Relaxed structures: P63/mmc Nb4AlC3(0001) on Fm-3m TaN(100)

8 cells of Nb4AlC3(0001) on 7 of TaN(100), with [11-20] along [011]; the film is strained by +0.0% and −1.0% in the plane and +0.5% along its normal. The learned potential PET-MAD placed the film on the substrate, for up to three pairs of terminations. DFT then relaxed up to 6 Å on each side of the interface, with the rest of the substrate held and the rest of the film rigid, and the same atoms of each slab alone.

The interface (8 Al, 24 C, 42 N, 32 Nb and 42 Ta atoms), relaxed in r2SCAN+rVV10:
148
Lattice="3.1032 0 0 0 21.7221 0 0 0 38.4" pbc="T T F"
N 2.826 3.003 7.343
N 2.826 6.106 7.343
N 2.826 9.209 7.343
N 2.826 12.312 7.343
N 2.826 15.415 7.343
N 2.826 18.518 7.343
N 2.826 21.622 7.343
Ta 1.272 1.448 7.705
Ta 1.272 4.551 7.705
Ta 1.272 7.654 7.705
Ta 1.272 10.757 7.705
Ta 1.272 13.86 7.705
Ta 1.272 16.963 7.705
Ta 1.272 20.067 7.705
Ta 2.865 3.025 9.63
Ta 2.865 6.128 9.63
Ta 2.865 9.231 9.63
Ta 2.865 12.334 9.63
Ta 2.865 15.437 9.63
Ta 2.865 18.54 9.63
Ta 2.865 21.644 9.63
N 1.314 1.476 9.881
N 1.314 4.58 9.881
N 1.314 7.683 9.881
N 1.314 10.786 9.881
N 1.314 13.889 9.881
N 1.314 16.992 9.881
N 1.314 20.095 9.881
N 2.802 3.011 11.885
N 2.802 6.114 11.885
N 2.802 9.217 11.885
N 2.802 12.32 11.885
N 2.802 15.423 11.885
N 2.802 18.526 11.885
N 2.802 21.629 11.885
Ta 1.259 1.462 12.096
Ta 1.259 4.565 12.096
Ta 1.259 7.668 12.096
Ta 1.259 10.771 12.096
Ta 1.259 13.874 12.096
Ta 1.259 16.978 12.096
Ta 1.259 20.081 12.096
Ta 3.055 0.129 14.099
Ta 3.065 3.218 14.079
Ta 3.075 6.328 14.079
Ta 3.09 9.41 14.082
Ta 3.1 12.456 14.066
Ta 3.075 15.559 14.105
Ta 3.091 18.614 14.091
N 1.506 20.237 14.306
N 1.512 1.658 14.353
N 1.516 4.772 14.372
N 1.517 7.862 14.375
N 1.533 10.925 14.403
N 1.522 14.026 14.378
N 1.52 17.078 14.424
N 3.042 12.428 16.169
N 3.037 3.199 16.279
N 3.042 6.281 16.342
N 3.022 18.622 16.26
N 3.042 0.059 16.392
N 3.038 9.415 16.379
N 3.041 15.582 16.469
Ta 1.466 20.056 16.501
Ta 1.475 1.675 16.605
Ta 1.477 4.708 16.585
Ta 1.49 7.836 16.553
Ta 1.489 13.866 16.58
Ta 1.476 10.979 16.664
Ta 1.467 17.144 16.776
N 1.505 20.479 18.442
Ta 3.047 3.486 18.527
Ta 3.063 6.422 18.622
Ta 3.075 9.233 18.646
Ta 3.055 0.312 18.654
Ta 3.06 15.064 18.67
Ta 3.06 12.199 18.785
N 1.507 4.945 18.938
N 1.505 16.572 18.872
N 1.517 10.715 19.011
Ta 1.518 18.596 19.227
N 1.505 7.795 19.541
N 1.504 13.7 19.622
N 1.507 0.987 19.975
Nb 1.506 4.836 21.141
Nb 3.064 2.106 21.19
Nb 1.513 10.459 21.232
Nb 1.51 15.987 21.213
Nb 3.06 7.727 21.275
Nb 3.064 13.266 21.336
Nb 1.511 21.217 21.416
Nb 3.066 18.606 21.526
C 3.061 4.017 22.413
C 1.508 6.71 22.379
C 1.511 12.222 22.437
C 3.062 9.556 22.471
C 3.062 15.047 22.486
C 1.511 1.33 22.581
C 1.512 17.636 22.628
C 3.063 20.382 22.636
Nb 1.51 3.166 23.746
Nb 3.06 5.871 23.728
Nb 1.509 8.601 23.735
Nb 3.061 0.438 23.843
Nb 3.062 11.321 23.767
Nb 1.511 14.04 23.764
Nb 3.063 16.704 23.841
Nb 1.512 19.46 23.894
C 3.062 2.283 25.137
C 1.51 4.976 25.109
C 3.062 7.682 25.108
C 1.511 10.401 25.124
C 3.062 13.125 25.13
C 1.511 15.828 25.161
C 3.063 18.545 25.194
C 1.511 21.282 25.18
Nb 1.511 1.356 26.472
Nb 3.063 4.072 26.472
Nb 1.511 6.787 26.472
Nb 3.063 9.502 26.472
Nb 1.511 12.217 26.472
Nb 3.063 14.933 26.472
Nb 1.511 17.648 26.472
Nb 3.063 20.363 26.472
C 3.061 0.449 27.776
C 1.51 3.164 27.776
C 3.061 5.879 27.776
C 1.51 8.595 27.776
C 3.061 11.31 27.776
C 1.51 14.025 27.776
C 3.061 16.74 27.776
C 1.51 19.456 27.776
Nb 3.062 2.257 28.957
Nb 1.51 4.973 28.957
Nb 3.062 7.688 28.957
Nb 1.51 10.403 28.957
Nb 3.062 13.118 28.957
Nb 1.51 15.834 28.957
Nb 3.062 18.549 28.957
Nb 1.51 21.264 28.957
Al 1.516 1.354 31.172
Al 3.067 4.069 31.172
Al 1.516 6.785 31.172
Al 3.067 9.5 31.172
Al 1.516 12.215 31.172
Al 3.067 14.93 31.172
Al 1.516 17.646 31.172
Al 3.067 20.361 31.172

The strained slab of P63/mmc Nb4AlC3(0001) alone (8 Al, 24 C and 32 Nb atoms), relaxed in r2SCAN+rVV10:
64
Lattice="3.1032 0 0 0 21.7221 0 0 0 23.04" pbc="T T F"
Nb 2.884 2.215 6.614
Nb 1.333 4.931 6.613
Nb 2.884 7.646 6.614
Nb 1.333 10.361 6.614
Nb 2.884 13.076 6.614
Nb 1.333 15.792 6.613
Nb 2.884 18.507 6.614
Nb 1.333 21.222 6.613
C 1.333 1.307 7.746
C 2.884 4.023 7.745
C 1.333 6.738 7.746
C 2.884 9.453 7.745
C 1.333 12.169 7.746
C 2.884 14.883 7.745
C 1.333 17.599 7.746
C 2.885 20.314 7.745
Nb 2.884 0.401 9.072
Nb 1.333 3.117 9.072
Nb 2.884 5.832 9.072
Nb 1.333 8.547 9.072
Nb 2.884 11.262 9.072
Nb 1.333 13.979 9.072
Nb 2.884 16.692 9.072
Nb 1.333 19.409 9.072
C 2.884 2.206 10.42
C 1.333 4.921 10.42
C 2.884 7.637 10.42
C 1.333 10.352 10.42
C 2.884 13.067 10.419
C 1.333 15.783 10.42
C 2.884 18.497 10.419
C 1.333 21.213 10.42
Nb 1.333 1.295 11.746
Nb 2.885 4.011 11.746
Nb 1.333 6.726 11.746
Nb 2.885 9.441 11.746
Nb 1.333 12.156 11.746
Nb 2.885 14.872 11.746
Nb 1.333 17.587 11.746
Nb 2.885 20.302 11.746
C 2.883 0.388 13.049
C 1.332 3.103 13.049
C 2.883 5.818 13.049
C 1.332 8.534 13.049
C 2.883 11.249 13.049
C 1.332 13.964 13.049
C 2.883 16.679 13.049
C 1.332 19.395 13.049
Nb 2.884 2.196 14.231
Nb 1.332 4.912 14.231
Nb 2.884 7.627 14.231
Nb 1.332 10.342 14.231
Nb 2.884 13.057 14.231
Nb 1.332 15.773 14.231
Nb 2.884 18.488 14.231
Nb 1.332 21.203 14.231
Al 1.338 1.293 16.446
Al 2.89 4.008 16.446
Al 1.338 6.723 16.446
Al 2.89 9.439 16.446
Al 1.338 12.154 16.446
Al 2.89 14.869 16.446
Al 1.338 17.585 16.446
Al 2.89 20.3 16.446

The interface (8 Al, 24 C, 42 N, 32 Nb and 42 Ta atoms), relaxed in r2SCAN+rVV10:
148
Lattice="3.1032 0 0 0 21.7221 0 0 0 38.4" pbc="T T F"
N 2.826 3.003 7.316
N 2.826 6.106 7.316
N 2.826 9.209 7.316
N 2.826 12.312 7.316
N 2.826 15.415 7.316
N 2.826 18.518 7.316
N 2.826 21.622 7.316
Ta 1.272 1.448 7.678
Ta 1.272 4.551 7.678
Ta 1.272 7.654 7.678
Ta 1.272 10.757 7.678
Ta 1.272 13.86 7.678
Ta 1.272 16.963 7.678
Ta 1.272 20.067 7.678
Ta 2.865 3.025 9.603
Ta 2.865 6.128 9.603
Ta 2.865 9.231 9.603
Ta 2.865 12.334 9.603
Ta 2.865 15.437 9.603
Ta 2.865 18.54 9.603
Ta 2.865 21.644 9.603
N 1.314 1.476 9.854
N 1.314 4.58 9.854
N 1.314 7.683 9.854
N 1.314 10.786 9.854
N 1.314 13.889 9.854
N 1.314 16.992 9.854
N 1.314 20.095 9.854
N 2.802 3.011 11.858
N 2.802 6.114 11.858
N 2.802 9.217 11.858
N 2.802 12.32 11.858
N 2.802 15.423 11.858
N 2.802 18.526 11.858
N 2.802 21.629 11.858
Ta 1.259 1.462 12.069
Ta 1.259 4.565 12.069
Ta 1.259 7.668 12.069
Ta 1.259 10.771 12.069
Ta 1.259 13.874 12.069
Ta 1.259 16.978 12.069
Ta 1.259 20.081 12.069
Ta 3.067 3.288 14.046
Ta 0.005 9.454 14.042
Ta 0.014 12.562 14.034
Ta 0.025 15.6 14.05
Ta 0.016 18.751 14.04
Ta 3.098 0.094 14.065
Ta 0.002 6.326 14.058
N 1.522 1.693 14.24
N 1.547 7.898 14.23
N 1.557 10.996 14.25
N 1.56 17.171 14.262
N 1.531 4.797 14.367
N 1.558 14.081 14.366
N 1.542 20.272 14.408
N 3.039 0.038 16.335
N 3.029 6.308 16.316
N 3.045 9.425 16.305
N 3.041 12.501 16.333
N 3.047 15.623 16.334
N 3.041 18.681 16.334
Ta 1.473 1.533 16.419
N 3.046 3.155 16.366
Ta 1.457 7.845 16.385
Ta 1.449 11.002 16.427
Ta 1.463 17.168 16.466
Ta 1.486 4.751 16.604
Ta 1.512 14.035 16.576
Ta 1.498 20.204 16.648
N 1.517 1.668 18.45
N 1.52 7.953 18.427
N 1.532 10.881 18.429
N 1.521 17.108 18.511
Ta 3.067 0.015 18.609
Ta 3.069 3.317 18.631
Ta 3.07 6.22 18.567
Ta 3.085 12.597 18.583
Ta 3.079 15.462 18.568
Ta 3.072 18.75 18.625
N 1.519 4.796 18.919
Ta 3.081 9.446 19.115
N 1.515 20.224 19.224
N 1.522 14.075 19.402
Al 1.519 3.524 21.241
Al 1.522 19.909 21.183
Al 3.078 1.066 21.261
Al 3.082 6.674 21.317
Al 3.085 11.58 21.302
Al 1.527 14.305 21.271
Al 3.08 17.467 21.272
Al 1.528 9.033 21.374
Nb 3.079 15.404 23.442
Nb 1.527 1.818 23.522
Nb 3.078 4.554 23.482
Nb 1.529 12.657 23.509
Nb 1.527 18.114 23.532
Nb 3.078 20.827 23.469
Nb 1.528 7.273 23.573
Nb 3.08 9.968 23.584
C 1.527 0.005 24.695
C 3.079 2.744 24.705
C 1.527 5.438 24.707
C 3.08 13.602 24.688
C 1.528 16.301 24.683
C 3.079 19.036 24.713
C 3.08 8.162 24.771
C 1.528 10.88 24.756
Nb 3.079 0.923 26.005
Nb 1.528 3.641 26.005
Nb 3.079 6.343 26.021
Nb 1.528 9.071 26.049
Nb 3.08 11.799 26.027
Nb 1.528 14.512 25.986
Nb 3.08 17.213 26.006
Nb 1.528 19.936 26.004
C 1.528 1.834 27.357
C 3.08 4.549 27.357
C 1.528 7.265 27.357
C 3.08 9.98 27.357
C 1.528 12.695 27.357
C 3.08 15.41 27.357
C 1.528 18.126 27.357
C 3.08 20.841 27.357
Nb 1.527 0.031 28.66
Nb 3.079 2.747 28.66
Nb 1.527 5.462 28.66
Nb 3.079 8.177 28.66
Nb 1.527 10.893 28.66
Nb 3.079 13.608 28.66
Nb 1.527 16.323 28.66
Nb 3.079 19.038 28.66
C 3.078 0.935 30.04
C 1.527 3.65 30.04
C 3.078 6.365 30.04
C 1.527 9.081 30.04
C 3.078 11.796 30.04
C 1.527 14.511 30.04
C 3.078 17.226 30.04
C 1.527 19.942 30.04
Nb 1.525 1.844 31.154
Nb 3.077 4.56 31.154
Nb 1.525 7.275 31.154
Nb 3.077 9.99 31.154
Nb 1.525 12.705 31.154
Nb 3.077 15.421 31.154
Nb 1.525 18.136 31.154
Nb 3.077 20.851 31.154

The strained slab of P63/mmc Nb4AlC3(0001) alone (8 Al, 24 C and 32 Nb atoms), relaxed in r2SCAN+rVV10:
64
Lattice="3.1032 0 0 0 21.7221 0 0 0 23.04" pbc="T T F"
Al 2.884 0.893 6.57
Al 1.332 3.608 6.57
Al 2.884 6.323 6.57
Al 1.332 9.038 6.57
Al 2.884 11.754 6.57
Al 1.332 14.469 6.57
Al 2.884 17.184 6.57
Al 1.332 19.899 6.57
Nb 1.331 1.797 8.807
Nb 2.883 4.512 8.807
Nb 1.331 7.227 8.807
Nb 2.883 9.943 8.807
Nb 1.331 12.658 8.807
Nb 2.883 15.373 8.807
Nb 1.331 18.089 8.807
Nb 2.883 20.804 8.807
C 2.883 2.705 10.014
C 1.332 5.421 10.014
C 2.883 8.136 10.014
C 1.332 10.851 10.014
C 2.883 13.566 10.014
C 1.332 16.282 10.014
C 2.883 18.997 10.014
C 1.332 21.712 10.014
Nb 2.883 0.896 11.311
Nb 1.332 3.612 11.311
Nb 2.883 6.327 11.311
Nb 1.332 9.042 11.311
Nb 2.883 11.757 11.311
Nb 1.332 14.473 11.311
Nb 2.883 17.188 11.311
Nb 1.332 19.903 11.311
C 1.332 1.808 12.65
C 2.883 4.523 12.65
C 1.332 7.238 12.65
C 2.883 9.953 12.65
C 1.332 12.669 12.65
C 2.883 15.384 12.65
C 1.332 18.099 12.65
C 2.883 20.814 12.65
Nb 1.331 0.005 13.953
Nb 2.883 2.72 13.953
Nb 1.331 5.435 13.953
Nb 2.883 8.151 13.953
Nb 1.331 10.866 13.953
Nb 2.883 13.581 13.953
Nb 1.331 16.297 13.953
Nb 2.883 19.012 13.953
C 2.882 0.908 15.333
C 1.33 3.623 15.333
C 2.882 6.339 15.333
C 1.33 9.054 15.333
C 2.882 11.769 15.333
C 1.33 14.485 15.333
C 2.882 17.2 15.333
C 1.33 19.915 15.333
Nb 1.329 1.818 16.447
Nb 2.881 4.533 16.447
Nb 1.329 7.248 16.447
Nb 2.881 9.964 16.447
Nb 1.329 12.679 16.447
Nb 2.881 15.394 16.447
Nb 1.329 18.11 16.447
Nb 2.881 20.825 16.447
